Relaxed point defects in Ta2SiO7 (C2/c)

Each is one defect in a periodic cell, named by the atoms that it adds and removes. Nearby atoms may have rearranged, and its site needn't be the most stable one. Unless it was free, the lattice is the bulk crystal's, which may come from another functional.

One interstitial H atom (HO56Si8Ta16, charge +1), loosely relaxed in r2SCAN:
81
Lattice="8.2768 2.465 5.3435 1.8076 0 -10.6987 0.9038 9.8601 -5.3494" pbc="T T T"
O 5.972 10.346 -12.516
Ta 8.119 11.155 -12.225
Si 2.046 3.343 -12.038
O 3.385 4.264 -11.866
Ta 5.167 8.502 -11.804
O 3.374 9.15 -11.82
O 4.654 6.978 -10.798
O 1.808 2.487 -10.693
O 8.09 10.183 -10.652
O 5.653 4.527 -9.978
O 5.646 9.447 -9.969
Ta 7.592 8.6 -9.558
Si 1.585 1.599 -9.364
O 2.929 0.689 -9.18
O 2.906 5.585 -9.151
Ta 4.739 6.086 -9.149
O 6.664 7.008 -8.776
O 4.258 2.803 -8.115
O 4.24 7.707 -8.119
O 1.359 2.465 -8.021
O 7.637 4.62 -7.976
O 1.354 7.39 -8.003
O 7.641 9.543 -7.969
O 10.529 9.843 -8.012
O 5.208 5.317 -7.295
O 5.209 10.244 -7.317
Ta 7.167 6.201 -6.889
O 8.985 6.734 -6.887
Ta 7.148 11.123 -6.886
O 8.972 11.653 -6.878
Si 1.134 3.331 -6.681
Si 1.163 8.271 -6.666
Si 10.299 10.72 -6.679
H 4.539 1.131 -6.531
Ta 4.31 3.744 -6.515
O 2.48 4.238 -6.472
Ta 4.315 8.64 -6.524
O 2.495 9.193 -6.492
O 6.242 2.856 -6.113
O 6.228 7.788 -6.091
O 3.87 2.025 -5.533
O 3.803 7.06 -5.45
O 0.904 2.456 -5.347
O 7.183 5.25 -5.303
O 0.91 7.411 -5.329
O 10.068 9.845 -5.341
O 7.178 10.182 -5.292
O 4.75 4.52 -4.63
O 4.742 9.487 -4.613
O 8.525 3.141 -4.217
Ta 6.697 3.667 -4.213
O 8.494 8.08 -4.175
Ta 6.671 8.605 -4.21
Si 0.678 6.52 -4.002
Si 9.847 8.982 -3.998
Ta 3.855 6.132 -3.855
O 2.024 0.677 -3.83
Ta 3.852 1.188 -3.819
O 2.026 5.611 -3.819
O 5.774 2.077 -3.434
O 5.775 7.006 -3.43
O 3.347 2.801 -2.804
O 3.363 7.733 -2.775
O 0.451 2.455 -2.669
O 6.745 4.613 -2.623
O 6.636 9.561 -2.605
O 4.313 5.323 -1.962
Ta 6.255 6.186 -1.541
O 8.078 6.726 -1.53
O 8.115 11.679 -1.527
Ta 3.409 3.749 -1.203
O 5.305 2.846 -0.757
O 5.312 7.771 -0.749
O 2.864 2.145 -0.135
O 6.281 5.241 0.046
O 7.608 3.133 1.141
Ta 5.78 3.67 1.134
O 7.614 8.07 1.135
Si 8.949 4.05 1.334
Ta 2.942 1.243 1.441
O 4.859 2.072 1.931

One interstitial H atom (HO56Si8Ta16, charge -1), loosely relaxed in r2SCAN:
81
Lattice="8.2768 2.465 5.3435 1.8076 0 -10.6987 0.9038 9.8601 -5.3494" pbc="T T T"
O 6.136 10.274 -12.603
Ta 8.053 11.108 -12.171
O 3.251 4.075 -12.003
O 3.347 9.222 -11.862
Ta 5.191 8.725 -11.79
H 4.323 5.323 -10.912
O 1.834 7.338 -10.755
O 4.714 7.307 -10.622
O 8.141 10.171 -10.595
O 5.723 9.56 -9.913
O 5.835 4.427 -9.821
Ta 7.547 8.601 -9.493
Ta 4.744 6.011 -9.279
O 2.915 0.665 -9.182
O 2.882 5.572 -9.123
O 6.671 6.965 -8.764
O 4.236 7.626 -8.061
O 10.543 9.911 -8.088
O 4.254 2.751 -8.05
O 7.697 4.522 -7.902
O 7.646 9.519 -7.901
O 5.212 5.273 -7.304
O 5.217 10.223 -7.247
Si 10.216 5.657 -6.874
Ta 7.084 6.136 -6.881
O 8.917 6.644 -6.934
O 8.963 11.641 -6.871
Ta 7.126 11.122 -6.817
Si 1.136 8.262 -6.713
Si 10.309 10.735 -6.72
Ta 4.297 3.706 -6.471
O 2.456 4.212 -6.509
Ta 4.317 8.591 -6.526
O 2.481 9.157 -6.49
O 6.227 2.832 -6.052
O 6.226 7.75 -6.066
O 10.032 4.697 -5.58
O 3.797 2.164 -5.364
O 3.798 7.071 -5.36
O 7.184 5.235 -5.262
O 7.197 10.165 -5.241
O 4.757 4.553 -4.577
O 4.765 9.463 -4.583
O 8.502 3.094 -4.187
Ta 6.679 3.679 -4.154
O 8.511 8.061 -4.205
Ta 6.672 8.583 -4.16
Si 9.847 4.015 -4.128
Si 9.855 8.974 -4.041
O 2.043 0.654 -3.83
O 2.014 5.617 -3.797
Ta 3.85 6.15 -3.763
Ta 3.84 1.308 -3.714
O 5.799 2.088 -3.362
O 5.778 6.999 -3.372
O 9.643 5.047 -2.895
O 3.351 7.718 -2.665
O 9.614 9.911 -2.747
O 3.362 2.82 -2.647
O 6.762 4.616 -2.573
O 6.748 9.52 -2.57
O 4.342 5.323 -1.875
Si 9.409 5.766 -1.462
O 8.077 6.703 -1.527
O 8.079 11.658 -1.522
Ta 6.233 6.18 -1.445
Ta 3.31 3.842 -0.98
O 5.326 2.831 -0.692
O 5.334 7.778 -0.704
O 9.208 4.727 -0.234
O 9.183 9.798 -0.066
O 2.876 2.188 0.007
O 6.351 5.203 0.114
O 7.668 2.981 1.055
Ta 5.849 3.574 1.203
Si 8.968 3.954 1.168
O 7.594 8.07 1.161
Si 8.94 8.976 1.307
Ta 2.955 1.173 1.545
O 4.892 2.028 1.962
O 8.624 4.919 2.41
